Relaxed structures from a DFT study of Mn on W's site beside a vacancy of S in free-standing monolayer 2H-WS2

They can include metastable forms and reference structures, such as a clean host or a free molecule. Learned potentials proposed many of the starting structures, and made any amorphous part.

A slab (MnS71W35, net moment 1 μB), relaxed in HSE06:
107
Lattice="18.9535 0 0 -9.4768 16.4142 0 0 0 19" pbc="T T F"
S 0 1.73 7.937
S 3.147 1.843 7.921
S 15.807 1.842 7.923
S -1.593 4.563 7.9
S 1.594 4.564 7.899
S 0 7.314 7.938
S -6.3 12.749 7.944
S 6.3 12.749 7.944
S 9.477 12.752 7.942
S -7.89 15.48 7.898
S -4.724 15.501 7.939
S 4.724 15.501 7.94
S 7.889 15.479 7.898
S 6.316 1.835 7.967
S 9.477 1.833 7.984
S 12.638 1.834 7.968
S 4.743 4.563 7.968
S 7.898 4.562 7.988
S 11.056 4.561 7.988
S 14.21 4.562 7.969
S -3.164 7.293 7.963
S 3.164 7.293 7.963
S 6.319 7.292 7.981
S 9.477 7.29 7.988
S 12.634 7.291 7.981
S -4.737 10.024 7.971
S -1.581 10.037 7.962
S 1.581 10.037 7.962
S 4.736 10.024 7.972
S 7.895 10.02 7.972
S 11.058 10.02 7.972
S -3.153 12.767 7.963
S 0 12.773 7.967
S 3.153 12.767 7.963
S -1.576 15.511 7.969
S 1.576 15.511 7.97
W -1.501 2.764 9.419
W 1.5 2.765 9.417
Mn 9.477 16.286 9.351
W 3.155 0.016 9.465
W 6.309 0.007 9.518
W 9.477 0.005 9.533
W 12.644 0.006 9.519
W 15.799 0.014 9.467
W 4.715 2.739 9.511
W 7.889 2.736 9.54
W 11.065 2.736 9.541
W 14.239 2.738 9.512
W -3.144 5.459 9.512
W 0 5.461 9.467
W 3.143 5.459 9.512
W 6.311 5.471 9.539
W 9.477 5.47 9.548
W 12.643 5.47 9.54
W -4.734 8.202 9.532
W -1.579 8.206 9.511
W 1.578 8.206 9.511
W 4.733 8.202 9.532
W 7.895 8.206 9.541
W 11.058 8.206 9.541
W -6.317 10.944 9.524
W -3.158 10.945 9.524
W 0 10.945 9.521
W 3.158 10.945 9.524
W 6.317 10.944 9.525
W 9.477 10.945 9.52
W -7.882 13.678 9.48
W -4.741 13.683 9.509
W -1.58 13.684 9.525
W 1.58 13.684 9.525
W 4.741 13.682 9.51
W 7.882 13.678 9.481
S 3.039 1.838 11.016
S 15.915 1.836 11.018
S -1.516 4.51 11.041
S 1.516 4.51 11.041
S 9.477 12.798 11.047
S -7.968 15.583 10.958
S 7.969 15.582 10.958
S 6.286 1.823 11.083
S 9.477 1.824 11.096
S 12.668 1.823 11.084
S 4.713 4.549 11.081
S 14.241 4.549 11.081
S 7.888 4.557 11.101
S 11.065 4.557 11.102
S -3.141 7.279 11.077
S 0 7.272 11.052
S 3.141 7.279 11.077
S 6.309 7.295 11.097
S 9.477 7.298 11.102
S 12.644 7.295 11.097
S -4.735 10.033 11.085
S -1.578 10.026 11.077
S 1.577 10.026 11.077
S 4.735 10.033 11.085
S 7.898 10.042 11.087
S 11.055 10.042 11.087
S -6.325 12.786 11.069
S -3.166 12.775 11.077
S 0 12.769 11.081
S 3.165 12.774 11.078
S 6.325 12.786 11.069
S -4.769 15.518 11.056
S -1.59 15.508 11.083
S 1.59 15.508 11.083
S 4.769 15.517 11.057

A slab (MnS71W35, net moment 3 μB), relaxed in HSE06:
107
Lattice="18.9535 0 0 -9.4768 16.4142 0 0 0 19" pbc="T T F"
S 6.306 1.822 7.918
S 9.476 1.822 7.905
S 12.647 1.822 7.916
S -1.555 4.522 7.933
S 1.556 4.522 7.934
S 4.732 4.556 7.912
S 7.895 4.558 7.894
S 11.058 4.558 7.894
S 14.222 4.556 7.91
S -3.15 7.288 7.902
S 0 7.268 7.925
S 3.15 7.287 7.902
S 6.315 7.297 7.892
S 9.477 7.299 7.889
S 12.639 7.298 7.891
S -4.731 10.032 7.902
S -1.576 10.025 7.907
S 1.575 10.025 7.907
S 4.731 10.031 7.901
S 7.898 10.042 7.9
S 11.055 10.042 7.9
S -6.305 12.774 7.917
S -3.158 12.773 7.916
S -0.001 12.768 7.912
S 3.157 12.772 7.915
S 6.305 12.773 7.915
S -4.755 15.517 7.948
S -1.585 15.506 7.916
S 1.584 15.506 7.915
S 4.754 15.516 7.945
S 3.108 1.832 7.955
S 15.847 1.832 7.953
S 9.477 12.802 7.951
S -7.925 15.556 8.029
S 7.924 15.553 8.026
W 9.477 5.474 9.448
W 7.896 8.21 9.449
W 11.057 8.21 9.449
W 3.192 0.04 9.541
W 6.322 0.003 9.486
W 9.477 0.003 9.469
W 12.631 0.002 9.483
W 15.761 0.037 9.539
W 4.74 2.744 9.486
W 7.898 2.74 9.461
W 11.056 2.74 9.46
W 14.214 2.744 9.483
W 0 5.448 9.495
W -3.155 5.475 9.467
W 3.155 5.475 9.468
W 6.321 5.477 9.454
W 12.633 5.477 9.453
W -4.735 8.204 9.454
W -1.58 8.202 9.468
W 1.579 8.202 9.468
W 4.735 8.203 9.454
W -6.311 10.937 9.464
W -3.153 10.94 9.465
W 0 10.939 9.466
W 3.152 10.939 9.464
W 6.31 10.936 9.463
W 9.477 10.943 9.467
W -7.847 13.663 9.51
W -4.732 13.673 9.488
W -1.577 13.68 9.472
W 1.576 13.68 9.471
W 4.731 13.673 9.486
W 7.846 13.662 9.509
W 1.614 2.774 9.559
W 17.342 2.774 9.557
Mn 9.474 16.058 9.639
S 0 1.666 10.778
S 6.331 1.838 11.035
S 9.477 1.832 11.02
S 12.623 1.837 11.033
S 4.753 4.577 11.024
S 7.902 4.569 11.012
S 11.052 4.568 11.011
S 14.201 4.576 11.022
S -3.164 7.298 11.022
S 0 7.295 11.032
S 3.164 7.299 11.023
S 6.321 7.299 11.01
S 9.477 7.297 11.004
S 12.632 7.299 11.009
S -4.732 10.019 11.017
S -1.577 10.027 11.025
S 1.577 10.027 11.024
S 4.732 10.02 11.017
S 7.895 10.022 11.016
S 11.058 10.022 11.016
S -3.145 12.757 11.032
S 0 12.762 11.027
S 3.145 12.757 11.031
S 9.476 12.752 11.039
S -1.57 15.503 11.034
S 1.57 15.503 11.033
S 3.196 1.847 11.091
S 15.759 1.846 11.088
S -1.609 4.571 11.074
S 1.609 4.572 11.076
S -6.285 12.73 11.053
S 6.283 12.73 11.051
S -7.844 15.44 11.111
S 7.841 15.438 11.111
S -4.708 15.493 11.064
S 4.708 15.493 11.061

A slab (MnS71W35, charge +1), relaxed in HSE06:
107
Lattice="18.9535 0 0 -9.4768 16.4142 0 0 0 19" pbc="T T F"
S 3.127 1.844 7.907
S 15.826 1.844 7.907
S -1.59 4.536 7.918
S 1.59 4.536 7.918
S 0 7.291 7.949
S -6.329 12.769 7.949
S 6.328 12.769 7.949
S 9.476 12.761 7.943
S -7.979 15.527 7.936
S -4.754 15.503 7.938
S 4.753 15.503 7.939
S 7.979 15.527 7.936
S 0 1.732 7.954
S 6.306 1.83 7.958
S 9.477 1.828 7.967
S 12.647 1.83 7.958
S 4.738 4.556 7.962
S 7.896 4.559 7.974
S 11.057 4.559 7.974
S 14.216 4.556 7.962
S -3.164 7.286 7.961
S 3.164 7.287 7.961
S 6.32 7.291 7.973
S 9.477 7.292 7.978
S 12.633 7.291 7.973
S -4.746 10.028 7.967
S -1.583 10.028 7.959
S 1.583 10.028 7.959
S 4.746 10.028 7.967
S 7.9 10.027 7.969
S 11.053 10.027 7.969
S -3.163 12.764 7.953
S 0 12.767 7.957
S 3.163 12.764 7.953
S -1.584 15.507 7.956
S 1.584 15.507 7.956
Mn 0 0.009 9.387
W -1.529 2.708 9.439
W 1.529 2.708 9.439
W 3.097 0.002 9.463
W 6.299 0.006 9.506
W 9.477 0.001 9.517
W 12.654 0.005 9.506
W 15.856 0.002 9.463
W 4.706 2.727 9.511
W 7.888 2.732 9.525
W 11.065 2.732 9.525
W 14.248 2.727 9.511
W 0 5.435 9.481
W -3.148 5.452 9.512
W 3.148 5.452 9.512
W 6.311 5.465 9.53
W 9.477 5.467 9.535
W 12.642 5.465 9.53
W -1.58 8.197 9.512
W 1.58 8.197 9.512
W 4.737 8.202 9.526
W 7.897 8.207 9.534
W 11.056 8.207 9.534
W 14.216 8.202 9.526
W -3.163 10.944 9.517
W 0 10.94 9.514
W 3.163 10.944 9.517
W 6.327 10.952 9.521
W 9.477 10.951 9.522
W 12.626 10.952 9.521
W -4.752 13.683 9.502
W -1.586 13.681 9.512
W 1.585 13.681 9.512
W 4.751 13.683 9.502
W 7.916 13.709 9.491
W 11.037 13.709 9.491
S 3.057 1.81 11.029
S 15.896 1.809 11.029
S -1.536 4.49 11.034
S 1.536 4.49 11.034
S -4.79 15.518 11.041
S 4.79 15.518 11.041
S -8.022 15.625 10.953
S 8.022 15.625 10.952
S 6.288 1.817 11.071
S 9.476 1.819 11.08
S 12.665 1.817 11.071
S 4.719 4.544 11.077
S 14.234 4.544 11.077
S 7.89 4.551 11.089
S 11.063 4.551 11.089
S -3.148 7.278 11.075
S 0 7.262 11.056
S 3.148 7.278 11.075
S 6.312 7.291 11.089
S 9.477 7.294 11.093
S 12.641 7.291 11.089
S -4.742 10.036 11.079
S -1.58 10.025 11.071
S 1.579 10.025 11.071
S 4.742 10.036 11.079
S 7.899 10.041 11.085
S 11.054 10.041 11.085
S -6.339 12.799 11.064
S -3.171 12.775 11.068
S 0 12.769 11.069
S 3.17 12.775 11.068
S 6.338 12.799 11.064
S 9.476 12.799 11.066
S -1.594 15.505 11.067
S 1.593 15.505 11.067

A slab (MnS71W35, charge +2, net moment 1 μB), relaxed in HSE06:
107
Lattice="18.9535 0 0 -9.4768 16.4142 0 0 0 19" pbc="T T F"
S 3.173 1.842 7.931
S 15.78 1.842 7.929
S -1.619 4.601 7.933
S 1.619 4.6 7.934
S -6.289 12.725 7.945
S 6.288 12.724 7.944
S 9.477 12.732 7.948
S -7.842 15.432 7.889
S 7.842 15.432 7.889
S -4.707 15.49 7.94
S 4.707 15.49 7.939
S 6.324 1.84 7.967
S 9.476 1.832 7.976
S 12.628 1.84 7.966
S 4.751 4.574 7.982
S 7.9 4.566 7.987
S 11.052 4.566 7.986
S 14.202 4.574 7.981
S -3.17 7.306 7.982
S 0 7.299 7.983
S 3.169 7.306 7.983
S 6.321 7.295 7.987
S 9.476 7.29 7.988
S 12.632 7.295 7.987
S -4.734 10.019 7.978
S -1.578 10.028 7.977
S 1.578 10.028 7.977
S 4.733 10.019 7.979
S 7.894 10.012 7.976
S 11.059 10.012 7.976
S -3.148 12.756 7.966
S 0 12.764 7.971
S 3.147 12.756 7.966
S -1.573 15.505 7.966
S 1.571 15.505 7.966
S 0 1.731 8.277
Mn 9.477 16.07 9.356
W 6.319 0.008 9.518
W 9.476 0.005 9.53
W 12.634 0.008 9.517
W 4.736 2.739 9.527
W 7.898 2.738 9.539
W 11.055 2.738 9.538
W 14.217 2.739 9.525
W -1.63 2.84 9.474
W 1.629 2.84 9.476
W -3.168 5.486 9.545
W 0 5.453 9.524
W 3.167 5.486 9.546
W 6.322 5.476 9.549
W 9.476 5.471 9.549
W 12.631 5.476 9.548
W -1.584 8.209 9.54
W 1.583 8.209 9.54
W 4.742 8.207 9.548
W 7.898 8.203 9.547
W 11.055 8.203 9.547
W 14.211 8.207 9.547
W -3.157 10.94 9.536
W 0 10.943 9.536
W 3.157 10.94 9.536
W 6.314 10.931 9.533
W 9.476 10.931 9.527
W 12.639 10.931 9.533
W -7.863 13.644 9.488
W 7.862 13.644 9.488
W -4.736 13.671 9.513
W -1.578 13.68 9.527
W 1.577 13.68 9.527
W 4.735 13.671 9.512
W -6.29 16.412 9.47
W 6.29 16.412 9.469
S 3.1 1.821 11.049
S 15.853 1.82 11.048
S -7.925 15.537 10.981
S 7.924 15.537 10.981
S 6.31 1.822 11.089
S 9.477 1.822 11.097
S 12.643 1.822 11.087
S -1.571 4.56 11.096
S 1.569 4.56 11.097
S 4.742 4.557 11.099
S 7.898 4.556 11.107
S 11.055 4.556 11.106
S 14.211 4.557 11.097
S -3.161 7.305 11.107
S -0.001 7.285 11.088
S 3.16 7.305 11.107
S 6.32 7.297 11.111
S 9.477 7.294 11.11
S 12.633 7.297 11.11
S -4.737 10.035 11.1
S -1.579 10.034 11.098
S 1.578 10.034 11.098
S 4.736 10.035 11.101
S 7.899 10.033 11.098
S 11.054 10.033 11.098
S -6.312 12.765 11.081
S -3.161 12.772 11.085
S 0 12.772 11.09
S 3.16 12.773 11.085
S 6.311 12.766 11.08
S 9.476 12.779 11.054
S -4.748 15.506 11.06
S -1.584 15.506 11.084
S 1.584 15.507 11.084
S 4.747 15.506 11.059

A slab (MnS71W35, charge -1, net moment 2 μB), relaxed in r2SCAN+rVV10:
107
Lattice="19.0199 0 0 -9.5099 16.4717 0 0 0 19" pbc="T T F"
S 3.172 1.848 7.907
S 15.847 1.847 7.909
S -1.592 4.554 7.917
S 1.591 4.555 7.916
S 0 7.321 7.948
S -6.325 12.799 7.944
S 6.324 12.799 7.945
S 9.51 12.812 7.947
S -7.917 15.536 7.895
S 7.916 15.537 7.896
S -4.742 15.554 7.932
S 4.741 15.553 7.933
S -0.001 1.668 7.99
S 6.34 1.84 7.959
S 9.51 1.837 7.975
S 12.68 1.84 7.961
S 4.758 4.58 7.964
S 7.925 4.579 7.98
S 11.095 4.579 7.981
S 14.261 4.58 7.966
S -3.17 7.311 7.964
S 3.17 7.311 7.964
S 6.34 7.321 7.978
S 9.51 7.321 7.984
S 12.68 7.321 7.979
S -4.753 10.058 7.97
S -1.585 10.063 7.962
S 1.584 10.063 7.963
S 4.752 10.058 7.971
S 7.924 10.064 7.972
S 11.095 10.064 7.972
S -3.163 12.807 7.959
S 0 12.81 7.963
S 3.163 12.807 7.96
S -1.581 15.56 7.961
S 1.581 15.56 7.961
Mn 9.51 16.288 9.35
W -1.531 2.728 9.431
W 1.531 2.728 9.43
W 3.178 0.036 9.462
W 6.333 0.002 9.513
W 9.51 0.001 9.529
W 12.686 0.002 9.515
W 15.842 0.036 9.464
W 4.735 2.747 9.509
W 7.918 2.745 9.536
W 11.101 2.745 9.537
W 14.284 2.747 9.511
W -3.152 5.471 9.518
W 0 5.466 9.488
W 3.152 5.471 9.517
W 6.334 5.491 9.538
W 9.51 5.491 9.545
W 12.686 5.491 9.539
W -4.747 8.229 9.535
W -1.582 8.227 9.52
W 1.582 8.226 9.519
W 4.747 8.229 9.535
W 7.923 8.24 9.541
W 11.097 8.24 9.542
W -6.337 10.986 9.527
W -3.167 10.98 9.526
W 0 10.978 9.524
W 3.166 10.979 9.527
W 6.337 10.985 9.528
W 9.51 10.993 9.525
W -7.905 13.744 9.487
W -4.756 13.729 9.509
W -1.585 13.729 9.523
W 1.584 13.728 9.523
W 4.755 13.729 9.51
W 7.904 13.744 9.487
S 3.076 1.837 11.036
S 15.943 1.837 11.038
S -7.991 15.65 10.959
S 7.992 15.649 10.959
S 6.313 1.827 11.082
S 9.509 1.828 11.095
S 12.706 1.827 11.084
S -1.532 4.502 11.052
S 1.532 4.502 11.051
S 4.733 4.564 11.084
S 7.917 4.572 11.102
S 11.102 4.572 11.103
S 14.286 4.564 11.086
S -3.153 7.298 11.087
S 0 7.289 11.067
S 3.153 7.297 11.087
S 6.332 7.321 11.101
S 9.51 7.325 11.105
S 12.687 7.321 11.102
S -4.751 10.068 11.091
S -1.583 10.057 11.086
S 1.582 10.057 11.085
S 4.751 10.067 11.091
S 7.926 10.082 11.094
S 11.094 10.083 11.093
S -6.346 12.836 11.075
S -3.175 12.818 11.081
S -0.001 12.812 11.085
S 3.174 12.817 11.082
S 6.345 12.836 11.076
S 9.51 12.858 11.056
S -4.784 15.573 11.057
S -1.595 15.56 11.084
S 1.594 15.56 11.085
S 4.783 15.572 11.059

A slab (MnS71W35, charge -1, net moment 4 μB), relaxed in r2SCAN+rVV10:
107
Lattice="19.0199 0 0 -9.5099 16.4717 0 0 0 19" pbc="T T F"
S 3.188 1.863 7.928
S 15.831 1.863 7.929
S -1.598 4.584 7.938
S 1.598 4.58 7.941
S -6.308 12.777 7.943
S 6.307 12.777 7.944
S 9.51 12.785 7.947
S -7.876 15.496 7.878
S 7.876 15.496 7.879
S -4.733 15.552 7.943
S 4.733 15.552 7.945
S 6.346 1.842 7.98
S 9.51 1.837 7.993
S 12.673 1.841 7.981
S 4.76 4.59 7.99
S 7.926 4.579 7.999
S 11.093 4.579 7.999
S 14.259 4.59 7.99
S -3.171 7.323 7.983
S 0 7.325 7.978
S 3.17 7.322 7.984
S 6.339 7.319 7.995
S 9.51 7.316 7.998
S 12.68 7.319 7.995
S -4.746 10.055 7.983
S -1.582 10.066 7.979
S 1.582 10.065 7.98
S 4.746 10.054 7.984
S 7.919 10.052 7.981
S 11.101 10.052 7.981
S -3.157 12.805 7.972
S 0 12.811 7.979
S 3.157 12.805 7.973
S -1.579 15.56 7.977
S 1.579 15.56 7.978
S -0.003 1.641 8.26
Mn 9.51 16.105 9.315
W 3.197 0.041 9.473
W 6.337 -0.001 9.53
W 9.51 0.001 9.546
W 12.683 -0.001 9.532
W 15.823 0.04 9.475
W -1.615 2.797 9.484
W 1.611 2.792 9.484
W 4.748 2.75 9.533
W 14.271 2.75 9.534
W -3.156 5.496 9.545
W -0.001 5.474 9.521
W 3.156 5.495 9.546
W -1.585 8.237 9.542
W 1.585 8.236 9.543
W -6.331 10.978 9.537
W -3.165 10.98 9.542
W 0 10.982 9.543
W 3.164 10.98 9.543
W 6.331 10.978 9.538
W 9.51 10.978 9.529
W -7.888 13.701 9.483
W -4.755 13.723 9.518
W -1.583 13.729 9.539
W 1.583 13.729 9.539
W 4.754 13.722 9.52
W 7.888 13.701 9.483
W 7.922 2.746 9.555
W 11.097 2.746 9.555
W 6.339 5.494 9.559
W 9.51 5.49 9.563
W 12.681 5.494 9.559
W -4.749 8.233 9.552
W 4.749 8.233 9.553
W 7.922 8.235 9.555
W 11.097 8.235 9.555
S -7.983 15.615 10.963
S 7.984 15.615 10.964
S 3.11 1.829 11.067
S 6.323 1.825 11.102
S 9.509 1.827 11.114
S 12.696 1.826 11.103
S 15.909 1.828 11.068
S 1.553 4.549 11.098
S -1.555 4.551 11.099
S 4.743 4.572 11.107
S 7.921 4.573 11.122
S 11.099 4.573 11.122
S 14.277 4.573 11.107
S -3.16 7.318 11.112
S -0.001 7.305 11.092
S 3.159 7.317 11.112
S 6.335 7.324 11.119
S 9.51 7.325 11.12
S 12.684 7.325 11.119
S -4.75 10.07 11.107
S -1.583 10.066 11.106
S 1.582 10.066 11.106
S 4.75 10.07 11.108
S 7.925 10.078 11.103
S 11.095 10.078 11.102
S -6.34 12.823 11.087
S -3.175 12.819 11.094
S 0 12.815 11.103
S 3.174 12.819 11.096
S 6.34 12.823 11.088
S 9.51 12.837 11.051
S -4.783 15.566 11.069
S -1.594 15.558 11.102
S 1.593 15.558 11.102
S 4.783 15.565 11.071

A slab (MnS71W35, charge -1, net moment 2 μB), relaxed in HSE06:
107
Lattice="18.9535 0 0 -9.4768 16.4142 0 0 0 19" pbc="T T F"
S 3.169 1.845 7.91
S 15.784 1.845 7.909
S -1.592 4.548 7.914
S 1.591 4.548 7.914
S 0 7.3 7.949
S -6.293 12.747 7.946
S 6.292 12.747 7.946
S -7.872 15.471 7.898
S -4.719 15.5 7.937
S 4.718 15.5 7.937
S 7.871 15.471 7.897
S -0.001 1.684 7.981
S 6.321 1.835 7.966
S 9.476 1.832 7.981
S 12.631 1.835 7.966
S 4.745 4.569 7.969
S 7.898 4.566 7.987
S 11.054 4.565 7.987
S 14.208 4.569 7.969
S -3.161 7.289 7.968
S 3.16 7.289 7.968
S 6.319 7.297 7.985
S 9.476 7.297 7.991
S 12.634 7.297 7.985
S -4.734 10.022 7.976
S -1.579 10.029 7.967
S 1.578 10.029 7.967
S 4.733 10.022 7.976
S 7.896 10.028 7.978
S 11.057 10.028 7.978
S -3.149 12.762 7.965
S 0 12.766 7.969
S 3.148 12.762 7.965
S 9.476 12.769 7.954
S -1.574 15.506 7.967
S 1.573 15.506 7.967
W -1.534 2.728 9.421
W 1.533 2.728 9.422
Mn 9.476 16.216 9.364
W 3.176 0.041 9.462
W 6.315 0.002 9.515
W 9.476 0.003 9.531
W 12.638 0.002 9.515
W 15.776 0.041 9.462
W 4.722 2.742 9.509
W 7.892 2.738 9.538
W 11.061 2.738 9.538
W 14.23 2.742 9.509
W 0 5.45 9.481
W -3.143 5.456 9.516
W 3.143 5.457 9.516
W 6.313 5.474 9.54
W 9.476 5.474 9.548
W 12.64 5.474 9.54
W -4.731 8.201 9.536
W -1.577 8.199 9.519
W 1.576 8.199 9.519
W 4.73 8.201 9.536
W 7.895 8.212 9.544
W 11.058 8.212 9.544
W -6.313 10.944 9.529
W -3.154 10.941 9.528
W 0 10.94 9.526
W 3.154 10.941 9.528
W 6.312 10.944 9.529
W 9.476 10.954 9.525
W -7.861 13.686 9.485
W -4.735 13.68 9.51
W -1.578 13.681 9.525
W 1.577 13.681 9.525
W 4.734 13.68 9.51
W 7.86 13.686 9.485
S 3.069 1.836 11.029
S 15.883 1.836 11.029
S -1.527 4.49 11.042
S 1.526 4.49 11.042
S 9.476 12.815 11.044
S -7.949 15.58 10.963
S 7.947 15.579 10.963
S 6.292 1.822 11.079
S 9.476 1.823 11.093
S 12.66 1.822 11.079
S 4.717 4.551 11.081
S 7.89 4.558 11.101
S 11.063 4.558 11.101
S 14.236 4.551 11.081
S -3.141 7.274 11.083
S 0 7.263 11.06
S 3.141 7.274 11.083
S 6.31 7.297 11.099
S 9.476 7.302 11.103
S 12.643 7.297 11.099
S -4.732 10.032 11.088
S -1.576 10.022 11.082
S 1.576 10.022 11.082
S 4.732 10.032 11.088
S 7.898 10.048 11.09
S 11.055 10.048 11.09
S -6.315 12.785 11.074
S -3.161 12.773 11.079
S 0 12.767 11.083
S 3.16 12.773 11.079
S 6.314 12.785 11.074
S -4.764 15.52 11.054
S -1.588 15.506 11.082
S 1.587 15.506 11.082
S 4.763 15.519 11.054

A slab (MnS71W35, charge -1, net moment 4 μB), relaxed in HSE06:
107
Lattice="18.9535 0 0 -9.4768 16.4142 0 0 0 19" pbc="T T F"
S 3.178 1.834 7.908
S 15.775 1.834 7.908
S -1.613 4.608 7.903
S 1.612 4.608 7.902
S -7.853 15.434 7.889
S 7.853 15.434 7.889
S -4.713 15.486 7.937
S 4.713 15.486 7.937
S 6.322 1.834 7.965
S 9.477 1.829 7.981
S 12.631 1.834 7.965
S 4.747 4.573 7.972
S 7.899 4.562 7.99
S 11.054 4.563 7.99
S 14.206 4.573 7.972
S -3.166 7.311 7.973
S 0 7.32 7.956
S 3.166 7.311 7.972
S 6.319 7.294 7.991
S 9.477 7.289 7.997
S 12.635 7.294 7.991
S -4.734 10.022 7.982
S -1.579 10.038 7.973
S 1.579 10.038 7.973
S 4.734 10.022 7.982
S 7.892 10.01 7.988
S 11.061 10.01 7.988
S -6.298 12.73 7.952
S 6.297 12.73 7.952
S 9.477 12.717 7.959
S -3.15 12.759 7.97
S 0 12.768 7.972
S 3.15 12.759 7.97
S -1.573 15.503 7.969
S 1.573 15.503 7.968
S 0 1.742 8.148
W -1.583 2.812 9.408
W 1.583 2.812 9.408
Mn 9.477 16.088 9.388
W 3.18 0.015 9.454
W 6.315 0 9.515
W 9.477 0.001 9.532
W 12.638 0 9.515
W 15.773 0.015 9.454
W 4.724 2.74 9.508
W 7.893 2.734 9.539
W 11.06 2.734 9.539
W 14.229 2.741 9.508
W -3.153 5.486 9.525
W 0 5.475 9.488
W 3.152 5.486 9.524
W 6.315 5.471 9.544
W 12.639 5.471 9.545
W -4.734 8.206 9.545
W -1.58 8.213 9.527
W 1.579 8.213 9.527
W 4.734 8.206 9.545
W -6.307 10.934 9.539
W -3.155 10.942 9.536
W 0 10.947 9.533
W 3.155 10.942 9.536
W 6.307 10.934 9.539
W 9.477 10.924 9.538
W 7.882 13.621 9.498
W 11.072 13.621 9.498
W -4.737 13.672 9.515
W -1.578 13.68 9.529
W 1.578 13.68 9.529
W 4.737 13.672 9.515
W 9.477 5.467 9.552
W 7.894 8.198 9.553
W 11.059 8.198 9.553
S 3.069 1.83 11.019
S 15.884 1.831 11.02
S -7.928 15.546 10.983
S 7.928 15.547 10.983
S 6.291 1.821 11.078
S 9.477 1.82 11.094
S 12.662 1.821 11.078
S -1.547 4.539 11.052
S 1.546 4.539 11.052
S 4.72 4.55 11.082
S 7.89 4.551 11.104
S 11.063 4.551 11.104
S 14.233 4.55 11.083
S -3.147 7.293 11.095
S 0 7.281 11.068
S 3.146 7.293 11.094
S 6.309 7.29 11.107
S 9.477 7.289 11.111
S 12.644 7.29 11.107
S -4.73 10.031 11.101
S -1.575 10.031 11.092
S 1.575 10.031 11.092
S 4.73 10.031 11.101
S 7.892 10.027 11.102
S 11.061 10.027 11.102
S -6.313 12.769 11.086
S -3.161 12.774 11.085
S 0 12.772 11.089
S 3.161 12.774 11.085
S 6.313 12.769 11.086
S 9.477 12.762 11.07
S -4.763 15.515 11.052
S -1.588 15.507 11.083
S 1.588 15.507 11.083
S 4.763 15.515 11.052

A slab (MnS71W35, charge -2, net moment 3 μB), relaxed in r2SCAN+rVV10:
107
Lattice="19.0199 0 0 -9.5099 16.4717 0 0 0 19" pbc="T T F"
S 0 1.763 7.907
S 3.165 1.844 7.897
S 15.854 1.841 7.899
S -1.598 4.59 7.891
S 1.597 4.589 7.891
S -0.001 7.344 7.936
S -6.333 12.797 7.943
S 6.33 12.796 7.944
S 9.509 12.777 7.949
S -7.943 15.529 7.902
S 4.754 15.55 7.935
S 7.94 15.528 7.902
S -4.755 15.551 7.934
S 6.335 1.837 7.961
S 9.51 1.834 7.978
S 12.684 1.836 7.962
S 4.757 4.581 7.959
S 7.924 4.575 7.984
S 11.095 4.574 7.985
S 14.263 4.58 7.96
S -3.173 7.325 7.959
S 3.172 7.325 7.958
S 6.338 7.318 7.982
S 9.51 7.315 7.99
S 12.681 7.318 7.982
S -4.755 10.062 7.973
S -1.587 10.075 7.962
S 1.585 10.075 7.962
S 4.753 10.062 7.974
S 7.92 10.052 7.98
S 11.098 10.053 7.98
S -3.168 12.81 7.963
S -0.001 12.817 7.965
S 3.166 12.81 7.964
S -1.585 15.56 7.965
S 1.584 15.56 7.966
W -1.518 2.761 9.394
W 1.519 2.76 9.395
Mn 9.507 16.436 9.37
W 3.157 0.029 9.457
W 6.323 0 9.514
W 9.509 0.001 9.532
W 12.695 0 9.516
W 15.861 0.025 9.458
W 4.724 2.747 9.501
W 7.915 2.74 9.538
W 11.104 2.74 9.538
W 14.295 2.746 9.502
W -3.152 5.485 9.507
W -0.001 5.487 9.466
W 3.151 5.485 9.507
W 6.33 5.486 9.538
W 9.51 5.485 9.549
W 12.69 5.486 9.539
W -4.746 8.232 9.536
W -1.582 8.237 9.515
W 1.581 8.237 9.515
W 4.745 8.232 9.536
W 7.92 8.23 9.547
W 11.099 8.23 9.547
W -6.334 10.987 9.533
W -3.169 10.983 9.529
W -0.001 10.986 9.526
W 3.167 10.982 9.53
W 6.332 10.986 9.533
W 9.509 10.974 9.533
W -4.764 13.729 9.512
W -1.587 13.73 9.527
W 1.585 13.73 9.527
W 4.761 13.728 9.513
W 7.926 13.692 9.493
W 11.092 13.694 9.493
S 3.049 1.84 11.015
S 15.971 1.84 11.015
S -1.526 4.515 11.033
S 1.526 4.515 11.032
S -8.021 15.646 10.95
S 8.018 15.642 10.952
S 6.3 1.827 11.08
S 9.509 1.826 11.097
S 12.719 1.827 11.081
S 4.723 4.562 11.078
S 7.913 4.567 11.103
S 11.106 4.567 11.104
S 14.297 4.562 11.079
S -3.149 7.303 11.084
S 0 7.297 11.059
S 3.148 7.303 11.084
S 6.326 7.315 11.103
S 9.51 7.317 11.109
S 12.693 7.315 11.103
S -4.75 10.068 11.095
S -1.583 10.062 11.086
S 1.581 10.062 11.086
S 4.748 10.067 11.096
S 7.919 10.069 11.099
S 11.1 10.069 11.099
S -6.349 12.833 11.085
S -3.179 12.821 11.084
S -0.001 12.816 11.089
S 3.177 12.82 11.085
S 6.347 12.832 11.085
S 9.509 12.82 11.073
S -4.802 15.576 11.055
S -1.601 15.562 11.085
S 1.599 15.562 11.086
S 4.8 15.575 11.056
